Relaxed structures from a DFT study of N(CH3)2 adsorbed on Si-terminated tetragonal MoSi2(112) precovered with 2.4 N(CH3)2 per nm²

They can include metastable forms and reference structures, such as a clean host or a free molecule. Learned potentials proposed many of the starting structures, and made any amorphous part.

A slab (C8H24Mo24N4Si60), relaxed in rev-vdW-DF2 with the first 48 atoms held:
120
Lattice="12.8556 0 0 -3.222 9.6417 0 0 0 25" pbc="T T F"
Si 3.178 3.18 6
Si 9.606 3.18 6
Si -0.039 6.394 6
Si 6.389 6.394 6
Si 3.172 9.608 6
Si 9.6 9.608 6
Si 5.609 2.397 6.673
Si 12.036 2.397 6.673
Si 2.392 5.611 6.673
Si 8.82 5.611 6.673
Si -0.825 8.825 6.673
Si 5.603 8.825 6.673
Mo 1.581 1.583 7.321
Mo 8.009 1.583 7.321
Mo 4.793 4.797 7.321
Mo 11.22 4.797 7.321
Mo 1.576 8.011 7.321
Mo 8.004 8.011 7.321
Si 3.982 0.769 7.968
Si 10.41 0.769 7.968
Si 0.765 3.983 7.968
Si 7.193 3.983 7.968
Si 3.977 7.197 7.968
Si 10.404 7.197 7.968
Si 3.196 3.199 8.641
Si 9.624 3.199 8.641
Si -0.02 6.413 8.641
Si 6.407 6.413 8.641
Si 3.191 9.627 8.641
Si 9.619 9.627 8.641
Mo 5.597 2.385 9.289
Mo 12.024 2.385 9.289
Mo 2.38 5.599 9.289
Mo 8.808 5.599 9.289
Mo -0.836 8.813 9.289
Mo 5.591 8.813 9.289
Si 1.57 1.571 9.937
Si 7.997 1.571 9.937
Si 4.781 4.785 9.937
Si 11.209 4.785 9.937
Si 1.564 7.999 9.937
Si 7.992 7.999 9.937
Si 4 0.787 10.609
Si 10.428 0.787 10.609
Si 0.784 4.001 10.609
Si 7.212 4.001 10.609
Si 3.995 7.215 10.609
Si 10.423 7.215 10.609
Mo -0.021 6.406 11.243
Mo 9.62 9.623 11.249
Mo 3.195 3.196 11.251
Mo 9.618 3.198 11.256
Mo 6.405 6.41 11.26
Mo 3.19 9.62 11.253
Si 5.613 2.412 11.845
Si 2.4 5.617 11.846
Si 12.042 2.4 11.864
Si 8.825 5.618 11.871
Si -0.823 8.831 11.861
Si 5.603 8.837 11.876
Si 4.797 4.793 12.73
Si 1.562 8.008 12.735
Si 1.581 1.569 12.772
Si 8.023 1.564 12.754
Si 11.226 4.777 12.758
Si 8.016 7.996 12.757
Mo 4.014 0.797 13.139
Mo 10.448 0.795 13.143
Mo 0.8 4.01 13.148
Mo -2.41 7.217 13.138
Mo 7.231 4.022 13.163
Mo 4.007 7.229 13.152
Si 9.639 3.142 13.839
Si 3.198 3.155 13.845
Si -0.034 6.373 13.817
Si 6.416 6.368 13.841
Si 9.623 9.553 13.832
Si 3.184 9.55 13.851
Si 5.78 2.32 14.291
Si 2.468 5.612 14.301
Si -0.615 2.303 14.49
Si 9.069 5.53 14.5
Si 5.862 8.726 14.496
Si -0.652 8.759 14.483
N -0.536 2.286 16.227
N 8.912 5.575 16.236
N -0.529 8.737 16.223
N 5.613 8.791 16.229
H 3.228 1.13 16.315
H 9.147 1.231 16.29
H 0.241 4.238 16.318
H 9.445 7.611 16.336
H 8.285 3.574 16.45
H 11.517 0.347 16.455
H -1.081 6.715 16.479
H 5.156 6.746 16.489
C 8.619 0.447 16.851
H 7.539 0.71 16.875
C 8.903 6.858 16.927
C 4.941 7.721 16.949
C 3.22 0.236 16.954
C -0.016 3.407 16.99
C 8.257 4.526 16.998
C -0.589 7.53 17.03
H 3.838 7.854 16.953
C 12.002 1.133 17.052
H 7.87 7.228 17.083
H 7.193 4.766 17.201
H 4.257 0.055 17.305
H 0.426 7.191 17.322
H 0.063 0.709 17.509
H 0.896 3.122 17.552
H -0.766 3.767 17.721
H 2.595 0.446 17.843
H 8.989 0.445 17.892
H 11.315 1.415 17.872
H 9.388 6.766 17.915
H 8.766 4.387 17.97
H -1.163 7.711 17.957
H 5.288 7.697 17.998

A slab (C8H24Mo24N4Si60), relaxed in rev-vdW-DF2 with the first 48 atoms held:
120
Lattice="12.8556 0 0 -3.222 9.6417 0 0 0 25" pbc="T T F"
Si 3.178 3.18 6
Si 9.606 3.18 6
Si -0.039 6.394 6
Si 6.389 6.394 6
Si 3.172 9.608 6
Si 9.6 9.608 6
Si 5.609 2.397 6.673
Si 12.036 2.397 6.673
Si 2.392 5.611 6.673
Si 8.82 5.611 6.673
Si -0.825 8.825 6.673
Si 5.603 8.825 6.673
Mo 1.581 1.583 7.321
Mo 8.009 1.583 7.321
Mo 4.793 4.797 7.321
Mo 11.22 4.797 7.321
Mo 1.576 8.011 7.321
Mo 8.004 8.011 7.321
Si 3.982 0.769 7.968
Si 10.41 0.769 7.968
Si 0.765 3.983 7.968
Si 7.193 3.983 7.968
Si 3.977 7.197 7.968
Si 10.404 7.197 7.968
Si 3.196 3.199 8.641
Si 9.624 3.199 8.641
Si -0.02 6.413 8.641
Si 6.407 6.413 8.641
Si 3.191 9.627 8.641
Si 9.619 9.627 8.641
Mo 5.597 2.385 9.289
Mo 12.024 2.385 9.289
Mo 2.38 5.599 9.289
Mo 8.808 5.599 9.289
Mo -0.836 8.813 9.289
Mo 5.591 8.813 9.289
Si 1.57 1.571 9.937
Si 7.997 1.571 9.937
Si 4.781 4.785 9.937
Si 11.209 4.785 9.937
Si 1.564 7.999 9.937
Si 7.992 7.999 9.937
Si 4 0.787 10.609
Si 10.428 0.787 10.609
Si 0.784 4.001 10.609
Si 7.212 4.001 10.609
Si 3.995 7.215 10.609
Si 10.423 7.215 10.609
Mo -0.021 6.407 11.243
Mo 9.62 9.624 11.249
Mo 3.195 3.196 11.251
Mo 9.617 3.198 11.256
Mo 6.405 6.41 11.259
Mo 3.19 9.621 11.252
Si 5.613 2.412 11.845
Si 2.399 5.617 11.846
Si 12.042 2.401 11.864
Si 8.825 5.618 11.871
Si -0.823 8.832 11.861
Si 5.602 8.837 11.877
Si 4.797 4.793 12.729
Si 1.563 8.009 12.734
Si 1.581 1.569 12.773
Si 8.023 1.564 12.754
Si 11.225 4.776 12.76
Si 8.016 7.996 12.755
Mo 4.014 0.797 13.138
Mo 10.448 0.796 13.144
Mo 0.8 4.01 13.149
Mo -2.411 7.217 13.137
Mo 7.231 4.022 13.164
Mo 4.007 7.229 13.152
Si 9.638 3.143 13.84
Si 3.198 3.156 13.844
Si -0.035 6.374 13.816
Si 6.415 6.369 13.84
Si 9.622 9.553 13.832
Si 3.184 9.551 13.851
Si 5.778 2.321 14.291
Si 2.467 5.613 14.301
Si -0.618 2.307 14.49
Si 9.063 5.535 14.5
Si 5.866 8.723 14.497
Si -0.652 8.757 14.482
N -0.54 2.289 16.227
N 8.908 5.581 16.235
N -0.531 8.741 16.222
N 5.616 8.786 16.23
H 3.156 1.152 16.311
H 9.11 1.233 16.286
H 0.263 4.23 16.32
H 9.499 7.6 16.342
H 8.228 3.596 16.441
H 11.49 0.36 16.451
H -1.023 6.705 16.486
H 5.192 6.735 16.491
C 8.595 0.44 16.848
C 3.187 0.257 16.949
H 7.51 0.682 16.869
C 8.942 6.859 16.934
C -0.011 3.405 16.991
C 8.236 4.543 16.998
C -0.544 7.533 17.029
C 4.962 7.706 16.951
H 3.857 7.822 16.957
C 11.975 1.143 17.051
H 7.92 7.255 17.102
H 7.181 4.812 17.218
H 4.235 0.114 17.286
H 0.484 7.221 17.305
H 0.025 0.712 17.522
H 0.892 3.108 17.561
H -0.762 3.777 17.716
H 2.566 0.443 17.845
H 8.963 0.447 17.89
H 11.28 1.435 17.861
H 9.434 6.748 17.917
H 8.754 4.381 17.962
H -1.108 7.698 17.965
H 5.311 7.687 18

A slab (C8H24Mo24N4Si60), relaxed in rev-vdW-DF2 with the first 48 atoms held:
120
Lattice="12.8556 0 0 -3.222 9.6417 0 0 0 25" pbc="T T F"
Si 3.178 3.18 6
Si 9.606 3.18 6
Si -0.039 6.394 6
Si 6.389 6.394 6
Si 3.172 9.608 6
Si 9.6 9.608 6
Si 5.609 2.397 6.673
Si 12.036 2.397 6.673
Si 2.392 5.611 6.673
Si 8.82 5.611 6.673
Si -0.825 8.825 6.673
Si 5.603 8.825 6.673
Mo 1.581 1.583 7.321
Mo 8.009 1.583 7.321
Mo 4.793 4.797 7.321
Mo 11.22 4.797 7.321
Mo 1.576 8.011 7.321
Mo 8.004 8.011 7.321
Si 3.982 0.769 7.968
Si 10.41 0.769 7.968
Si 0.765 3.983 7.968
Si 7.193 3.983 7.968
Si 3.977 7.197 7.968
Si 10.404 7.197 7.968
Si 3.196 3.199 8.641
Si 9.624 3.199 8.641
Si -0.02 6.413 8.641
Si 6.407 6.413 8.641
Si 3.191 9.627 8.641
Si 9.619 9.627 8.641
Mo 5.597 2.385 9.289
Mo 12.024 2.385 9.289
Mo 2.38 5.599 9.289
Mo 8.808 5.599 9.289
Mo -0.836 8.813 9.289
Mo 5.591 8.813 9.289
Si 1.57 1.571 9.937
Si 7.997 1.571 9.937
Si 4.781 4.785 9.937
Si 11.209 4.785 9.937
Si 1.564 7.999 9.937
Si 7.992 7.999 9.937
Si 4 0.787 10.609
Si 10.428 0.787 10.609
Si 0.784 4.001 10.609
Si 7.212 4.001 10.609
Si 3.995 7.215 10.609
Si 10.423 7.215 10.609
Mo 3.192 3.199 11.245
Mo 9.62 3.199 11.245
Mo -0.029 6.412 11.254
Mo 6.399 6.412 11.254
Mo 3.192 9.624 11.258
Mo 9.62 9.623 11.259
Si 2.407 5.616 11.842
Si 8.835 5.616 11.842
Si 5.612 2.403 11.862
Si 12.04 2.403 11.862
Si -0.816 8.822 11.875
Si 5.612 8.822 11.875
Si 4.79 4.792 12.742
Si 11.218 4.792 12.743
Si 1.569 1.592 12.753
Si 7.998 1.594 12.751
Si 1.551 8.021 12.751
Si 7.979 8.022 12.752
Mo 4.009 0.806 13.141
Mo 10.437 0.806 13.142
Mo 0.797 4.014 13.143
Mo 7.224 4.013 13.143
Mo 4.005 7.231 13.158
Mo 10.433 7.231 13.159
Si 3.153 3.194 13.822
Si 9.581 3.193 13.823
Si 3.129 9.634 13.837
Si 9.557 9.633 13.839
Si -0.094 6.418 13.855
Si 6.334 6.419 13.855
Si 2.321 5.763 14.288
Si 8.749 5.76 14.288
Si 5.541 2.579 14.486
Si 11.977 2.574 14.487
Si -0.934 9.101 14.496
Si 5.489 9.105 14.496
N 5.53 2.653 16.224
N 11.959 2.652 16.223
N -0.88 8.917 16.236
N 5.536 8.919 16.237
H 7.521 3.329 16.306
H 1.056 3.43 16.311
H 7.634 9.066 16.281
H 1.207 9.17 16.286
H 3.555 1.943 16.468
H 10.017 1.855 16.458
H 9.917 8.556 16.509
H 3.463 8.662 16.516
H 6.992 7.516 16.907
H 0.644 7.592 16.916
C 6.815 8.612 16.859
C 0.411 8.678 16.863
C 10.806 2.343 17.05
C 0.217 3.198 16.981
C 6.668 3.153 16.976
H 4.447 7.271 17.049
C -1.976 8.331 16.989
C 4.414 8.38 16.988
C 4.359 2.418 17.05
H -1.886 7.226 17.064
H 10.385 3.264 17.502
H 3.972 3.368 17.472
H -0.073 4.13 17.508
H 6.427 4.108 17.486
H 6.975 2.422 17.749
H 0.566 2.472 17.741
H 11.087 1.663 17.875
H 4.607 1.752 17.897
H 6.849 9.006 17.891
H 0.421 9.078 17.893
H -1.992 8.745 18.014
H 4.423 8.783 18.018

A slab (C8H24Mo24N4Si60), relaxed in rev-vdW-DF2 with the first 48 atoms held:
120
Lattice="12.8556 0 0 -3.222 9.6417 0 0 0 25" pbc="T T F"
Si 3.178 3.18 6
Si 9.606 3.18 6
Si -0.039 6.394 6
Si 6.389 6.394 6
Si 3.172 9.608 6
Si 9.6 9.608 6
Si 5.609 2.397 6.673
Si 12.036 2.397 6.673
Si 2.392 5.611 6.673
Si 8.82 5.611 6.673
Si -0.825 8.825 6.673
Si 5.603 8.825 6.673
Mo 1.581 1.583 7.321
Mo 8.009 1.583 7.321
Mo 4.793 4.797 7.321
Mo 11.22 4.797 7.321
Mo 1.576 8.011 7.321
Mo 8.004 8.011 7.321
Si 3.982 0.769 7.968
Si 10.41 0.769 7.968
Si 0.765 3.983 7.968
Si 7.193 3.983 7.968
Si 3.977 7.197 7.968
Si 10.404 7.197 7.968
Si 3.196 3.199 8.641
Si 9.624 3.199 8.641
Si -0.02 6.413 8.641
Si 6.407 6.413 8.641
Si 3.191 9.627 8.641
Si 9.619 9.627 8.641
Mo 5.597 2.385 9.289
Mo 12.024 2.385 9.289
Mo 2.38 5.599 9.289
Mo 8.808 5.599 9.289
Mo -0.836 8.813 9.289
Mo 5.591 8.813 9.289
Si 1.57 1.571 9.937
Si 7.997 1.571 9.937
Si 4.781 4.785 9.937
Si 11.209 4.785 9.937
Si 1.564 7.999 9.937
Si 7.992 7.999 9.937
Si 4 0.787 10.609
Si 10.428 0.787 10.609
Si 0.784 4.001 10.609
Si 7.212 4.001 10.609
Si 3.995 7.215 10.609
Si 10.423 7.215 10.609
Mo -0.024 6.413 11.247
Mo 6.403 6.413 11.247
Mo 3.198 3.196 11.257
Mo 9.626 3.196 11.257
Mo 3.182 9.625 11.254
Mo 9.609 9.625 11.254
Si -0.809 8.829 11.843
Si 5.619 8.829 11.843
Si 5.618 2.393 11.877
Si 12.045 2.393 11.877
Si 2.394 5.619 11.861
Si 8.822 5.619 11.861
Si 1.555 1.593 12.746
Si 7.983 1.593 12.746
Si 4.782 4.808 12.748
Si 11.21 4.808 12.748
Si 1.572 8.004 12.749
Si 8 8.004 12.749
Mo 0.796 4.021 13.143
Mo 7.224 4.021 13.142
Mo 4.008 7.227 13.144
Mo 10.435 7.227 13.144
Mo 4.008 0.802 13.157
Mo 10.436 0.802 13.157
Si 3.132 3.198 13.833
Si 9.56 3.198 13.833
Si -0.063 6.405 13.829
Si 6.365 6.405 13.829
Si 3.114 9.636 13.854
Si 9.542 9.636 13.854
Si -0.901 8.982 14.288
Si 5.527 8.982 14.288
Si 5.477 2.702 14.497
Si 11.903 2.703 14.497
Si 2.35 5.772 14.487
Si 8.776 5.773 14.487
H 1.17 2.28 16.245
H 7.602 2.295 16.243
N 5.512 2.539 16.243
N 11.937 2.54 16.243
N 2.351 5.814 16.223
N 8.778 5.815 16.223
H -2.189 6.737 16.314
H 4.233 6.75 16.315
H 0.482 4.855 16.446
H 6.902 4.869 16.447
H 3.443 2.726 16.587
H 9.869 2.744 16.587
C 0.291 2.001 16.845
C 6.726 2.009 16.844
H 0.259 0.89 16.905
H 6.702 0.898 16.905
H 4.114 1.128 17.038
H 10.526 1.14 17.035
C 4.322 2.219 17.013
C 10.744 2.23 17.012
C 3.427 6.422 16.986
C 9.857 6.417 16.986
C 1.249 5.359 17.052
C 7.671 5.371 17.052
H 0.775 6.21 17.58
H 7.201 6.229 17.574
H 3.068 7.302 17.556
H 9.504 7.302 17.552
H 3.85 5.698 17.71
H 10.273 5.693 17.713
H 1.606 4.646 17.82
H 8.021 4.661 17.824
H 0.423 2.392 17.87
H 6.856 2.402 17.868
H 4.445 2.571 18.053
H 10.87 2.578 18.053

A slab (C8H24Mo24N4Si60), relaxed in rev-vdW-DF2 with the first 48 atoms held:
120
Lattice="12.8556 0 0 -3.222 9.6417 0 0 0 25" pbc="T T F"
Si 3.178 3.18 6
Si 9.606 3.18 6
Si -0.039 6.394 6
Si 6.389 6.394 6
Si 3.172 9.608 6
Si 9.6 9.608 6
Si 5.609 2.397 6.673
Si 12.036 2.397 6.673
Si 2.392 5.611 6.673
Si 8.82 5.611 6.673
Si -0.825 8.825 6.673
Si 5.603 8.825 6.673
Mo 1.581 1.583 7.321
Mo 8.009 1.583 7.321
Mo 4.793 4.797 7.321
Mo 11.22 4.797 7.321
Mo 1.576 8.011 7.321
Mo 8.004 8.011 7.321
Si 3.982 0.769 7.968
Si 10.41 0.769 7.968
Si 0.765 3.983 7.968
Si 7.193 3.983 7.968
Si 3.977 7.197 7.968
Si 10.404 7.197 7.968
Si 3.196 3.199 8.641
Si 9.624 3.199 8.641
Si -0.02 6.413 8.641
Si 6.407 6.413 8.641
Si 3.191 9.627 8.641
Si 9.619 9.627 8.641
Mo 5.597 2.385 9.289
Mo 12.024 2.385 9.289
Mo 2.38 5.599 9.289
Mo 8.808 5.599 9.289
Mo -0.836 8.813 9.289
Mo 5.591 8.813 9.289
Si 1.57 1.571 9.937
Si 7.997 1.571 9.937
Si 4.781 4.785 9.937
Si 11.209 4.785 9.937
Si 1.564 7.999 9.937
Si 7.992 7.999 9.937
Si 4 0.787 10.609
Si 10.428 0.787 10.609
Si 0.784 4.001 10.609
Si 7.212 4.001 10.609
Si 3.995 7.215 10.609
Si 10.423 7.215 10.609
Mo 3.188 3.198 11.249
Mo 3.187 9.624 11.243
Mo 9.619 3.2 11.257
Mo -0.019 6.405 11.255
Mo 6.407 6.408 11.254
Mo 9.617 9.624 11.255
Si 5.625 2.403 11.84
Si 12.041 2.405 11.842
Si 2.404 5.609 11.864
Si 8.811 5.629 11.874
Si -0.825 8.831 11.861
Si 5.615 8.827 11.863
Si 1.591 1.563 12.733
Si 11.223 4.8 12.728
Si 1.572 8.007 12.747
Si 8.009 1.575 12.753
Si 4.772 4.803 12.757
Si 7.991 7.997 12.812
Mo 4.016 0.797 13.142
Mo -2.409 7.223 13.149
Mo 4.002 7.233 13.137
Mo 10.44 0.802 13.152
Mo 0.802 4.014 13.163
Mo 7.222 4.016 13.154
Si 3.148 3.183 13.839
Si 9.618 3.182 13.833
Si -0.031 6.383 13.831
Si 6.369 6.38 13.85
Si 3.158 9.604 13.819
Si 9.625 9.559 13.849
Si -0.7 2.352 14.288
Si 5.604 2.485 14.29
Si 9.025 5.55 14.498
Si 2.395 5.772 14.495
Si -0.655 8.793 14.49
Si 5.572 8.949 14.488
N 2.466 5.549 16.229
N 8.823 5.569 16.239
N -0.575 8.781 16.223
N 5.488 9.111 16.222
H 3.69 0.964 16.307
H 4.53 5.992 16.288
H 8.839 7.678 16.297
H 10.597 0.394 16.351
H 3.566 8.254 16.426
H 8.642 3.482 16.504
H 0.464 4.924 16.478
H -1.588 6.943 16.459
H 4.104 4.367 16.898
C 1.449 4.797 16.948
C 3.775 5.428 16.857
C 8.423 6.825 16.856
H 7.317 6.936 16.868
C 3.308 0.186 16.982
C 9.717 0.195 16.977
H 1.677 3.709 16.961
H 7.19 4.406 16.977
C 8.302 4.421 16.964
C 4.299 8.83 17.009
C -1.09 7.714 17.064
H 7.037 0.129 17.343
H 9.326 1.168 17.34
H -0.269 7.238 17.633
H 0.938 9.42 17.562
H 2.606 0.657 17.698
H -1.822 8.108 17.794
H 3.748 5.815 17.891
H 8.785 6.877 17.899
H 4.557 8.247 17.913
H 6.815 9.254 17.861
H 8.658 4.445 18.01
H 1.39 5.146 17.994

A slab (C6H18Mo24N3Si60), relaxed in rev-vdW-DF2 with the first 48 atoms held:
111
Lattice="12.8556 0 0 -3.222 9.6417 0 0 0 25" pbc="T T F"
Si 3.178 3.18 6
Si 9.606 3.18 6
Si -0.039 6.394 6
Si 6.389 6.394 6
Si 3.172 9.608 6
Si 9.6 9.608 6
Si 5.609 2.397 6.673
Si 12.036 2.397 6.673
Si 2.392 5.611 6.673
Si 8.82 5.611 6.673
Si -0.825 8.825 6.673
Si 5.603 8.825 6.673
Mo 1.581 1.583 7.321
Mo 8.009 1.583 7.321
Mo 4.793 4.797 7.321
Mo 11.22 4.797 7.321
Mo 1.576 8.011 7.321
Mo 8.004 8.011 7.321
Si 3.982 0.769 7.968
Si 10.41 0.769 7.968
Si 0.765 3.983 7.968
Si 7.193 3.983 7.968
Si 3.977 7.197 7.968
Si 10.404 7.197 7.968
Si 3.196 3.199 8.641
Si 9.624 3.199 8.641
Si -0.02 6.413 8.641
Si 6.407 6.413 8.641
Si 3.191 9.627 8.641
Si 9.619 9.627 8.641
Mo 5.597 2.385 9.289
Mo 12.024 2.385 9.289
Mo 2.38 5.599 9.289
Mo 8.808 5.599 9.289
Mo -0.836 8.813 9.289
Mo 5.591 8.813 9.289
Si 1.57 1.571 9.937
Si 7.997 1.571 9.937
Si 4.781 4.785 9.937
Si 11.209 4.785 9.937
Si 1.564 7.999 9.937
Si 7.992 7.999 9.937
Si 4 0.787 10.609
Si 10.428 0.787 10.609
Si 0.784 4.001 10.609
Si 7.212 4.001 10.609
Si 3.995 7.215 10.609
Si 10.423 7.215 10.609
Mo 3.197 3.192 11.247
Mo 9.618 3.195 11.26
Mo -0.031 6.412 11.253
Mo 6.408 6.403 11.254
Mo 3.188 9.622 11.253
Mo 9.616 9.62 11.258
Si 5.614 2.403 11.84
Si 8.814 5.629 11.842
Si 5.608 8.834 11.848
Si 12.037 2.405 11.875
Si 2.396 5.619 11.859
Si -0.815 8.826 11.857
Si 1.595 1.569 12.747
Si 8.009 1.575 12.721
Si 11.243 4.773 12.739
Si 8.008 7.999 12.738
Si 4.782 4.795 12.754
Si 1.573 7.991 12.792
Mo 0.807 4.009 13.137
Mo 4.01 7.225 13.143
Mo 4.017 0.794 13.155
Mo 10.443 0.799 13.152
Mo 7.233 4.019 13.169
Mo -2.408 7.242 13.177
Si 3.18 3.167 13.829
Si -0.01 6.349 13.842
Si 3.199 9.585 13.846
Si 9.623 9.588 13.831
Si 9.645 3.109 13.86
Si 6.407 6.363 13.855
Si 5.684 2.385 14.293
Si 9.081 5.482 14.284
Si 5.749 8.772 14.307
Si -0.5 2.274 14.5
Si 2.549 5.566 14.487
Si -0.645 8.779 14.496
N -0.691 2.326 16.237
N 2.616 5.556 16.223
N -0.69 8.791 16.23
H -0.625 4.433 16.271
H 3.325 7.535 16.312
H 3.727 0.874 16.375
H -1.919 7.088 16.383
H 11.986 0.243 16.528
H 1.859 3.597 16.459
C -1.04 3.597 16.855
H 10.714 3.731 16.913
C 3.187 0.173 17.027
C 11.674 1.187 16.997
C 3.118 6.689 16.982
C -1.413 7.818 17.029
H 10.566 1.181 17.068
C 2.328 4.397 17.051
H 3.255 3.997 17.509
H 4.054 6.433 17.516
H 2.447 0.747 17.618
H 2.375 7.012 17.736
H -0.724 7.274 17.705
H -2.18 8.312 17.657
H 0.689 9.364 17.733
H -0.639 3.65 17.883
H 1.638 4.667 17.872
H 12.084 1.215 18.023
